Relaxed structures: Im-3m Ta(110) on Amm2 BaTiO3(010)

6 cells of Ta(110) on 2 of BaTiO3(010), with [1-1-1] along [001]; the film is strained by −0.4% and −1.6% in the plane and +1.2% along its normal. The learned potential PET-MAD placed the film on the substrate, for up to three pairs of terminations. DFT then relaxed up to 6 Å on each side of the interface, with the rest of the substrate held and the rest of the film rigid, and the same atoms of each slab alone.

The interface (Ba14O42Ta30Ti14), relaxed in r2SCAN+rVV10:
100
Lattice="0 5.6833 0 -7.9432 0 0 0 0 44.8" pbc="T T F"
O -5.959 1.417 7.217
O -1.988 1.417 7.217
Ba -7.94 0.006 8.277
Ba -3.968 0.006 8.277
O -3.977 3.015 8.374
O -0.005 3.015 8.374
Ti -5.948 2.628 8.46
Ti -1.976 2.628 8.46
O -5.961 4.432 9.76
O -1.989 4.432 9.76
O -5.957 1.513 9.88
O -1.985 1.513 9.88
O -3.975 0.065 11.209
O -0.003 0.065 11.209
Ti -5.951 5.599 11.206
Ti -1.98 5.599 11.206
Ba -7.94 2.854 11.259
Ba -3.969 2.854 11.259
O -5.957 4.354 12.623
O -1.986 4.354 12.623
O -5.957 1.513 12.669
O -1.986 1.513 12.669
Ba -3.972 0.007 14.063
Ba 0 0.007 14.063
Ti -5.957 2.783 14.063
Ti -1.986 2.783 14.063
O -3.972 2.919 14.063
O 0 2.919 14.063
O -5.957 1.513 15.457
O -1.986 1.513 15.457
O -5.957 4.354 15.504
O -1.986 4.354 15.504
O -3.972 0.078 16.898
O 0 0.078 16.898
Ba -3.972 2.849 16.898
Ba 0 2.849 16.898
Ti -5.957 5.625 16.898
Ti -1.986 5.625 16.898
O -5.957 1.513 18.338
O -1.986 1.513 18.338
O -5.957 4.354 18.291
O -1.986 4.354 18.291
Ba -3.972 0.007 19.732
Ba 0 0.007 19.732
Ti -5.957 2.783 19.732
Ti -1.986 2.783 19.732
O -3.972 2.919 19.732
O 0 2.919 19.732
O -5.967 1.469 21.178
O -1.982 1.463 21.176
O -5.972 4.322 21.228
O -1.982 4.321 21.247
Ti -5.946 0.018 22.503
Ti -2.006 0.038 22.522
Ba -3.964 2.888 22.515
Ba -0.007 2.883 22.528
O -3.983 0.066 22.572
O -0.009 0.07 22.651
O -5.89 1.488 24.097
O -2.095 1.491 24.079
O -5.889 4.311 24.094
O -2.086 4.303 24.158
Ba -7.929 0.056 25.297
Ba -3.982 0.054 25.323
Ti -5.968 2.896 25.338
O -0.033 2.958 25.334
Ti -1.872 2.879 25.369
O -4.125 2.957 26.088
O -1.816 1.35 26.919
O -6.333 1.756 27.008
Ta -2.834 2.768 28.178
Ta -5.44 3.484 28.169
Ta -0.123 1.716 28.264
Ta -2.675 5.585 28.32
Ta -5.367 0.592 28.431
Ta -0.099 4.466 28.489
Ta -1.439 0.741 30.624
Ta -4.072 1.69 30.64
Ta -6.739 2.613 30.642
Ta -1.458 3.589 30.641
Ta -4.095 4.526 30.589
Ta -6.735 5.447 30.661
Ta -5.408 0.72 32.977
Ta -0.112 1.667 32.977
Ta -2.76 2.614 32.977
Ta -5.408 3.562 32.977
Ta -0.112 4.509 32.977
Ta -2.76 5.456 32.977
Ta -1.436 0.72 35.36
Ta -4.084 1.668 35.36
Ta -6.732 2.615 35.36
Ta -1.436 3.562 35.36
Ta -4.084 4.509 35.36
Ta -6.732 5.457 35.36
Ta -5.408 0.717 37.594
Ta -0.113 1.665 37.594
Ta -2.76 2.612 37.594
Ta -5.408 3.559 37.594
Ta -0.113 4.506 37.594
Ta -2.76 5.453 37.594

The strained slab of Im-3m Ta(110) alone (Ta30), relaxed in r2SCAN+rVV10:
30
Lattice="0 5.6833 0 -7.9432 0 0 0 0 22.4" pbc="T T F"
Ta -5.456 0.742 6.611
Ta -0.16 1.689 6.611
Ta -2.808 2.636 6.61
Ta -5.455 3.584 6.611
Ta -0.16 4.53 6.611
Ta -2.808 5.478 6.611
Ta -1.484 0.741 8.867
Ta -4.132 1.688 8.867
Ta -6.78 2.636 8.867
Ta -1.484 3.583 8.867
Ta -4.132 4.53 8.867
Ta -6.779 5.477 8.867
Ta -5.455 0.741 11.201
Ta -0.16 1.688 11.201
Ta -2.808 2.635 11.201
Ta -5.455 3.583 11.201
Ta -0.16 4.53 11.201
Ta -2.808 5.477 11.201
Ta -1.484 0.741 13.585
Ta -4.132 1.689 13.585
Ta -6.78 2.636 13.585
Ta -1.484 3.583 13.585
Ta -4.132 4.53 13.585
Ta -6.78 5.478 13.585
Ta -5.456 0.738 15.819
Ta -0.16 1.685 15.819
Ta -2.808 2.633 15.819
Ta -5.456 3.58 15.819
Ta -0.16 4.527 15.819
Ta -2.808 5.474 15.819
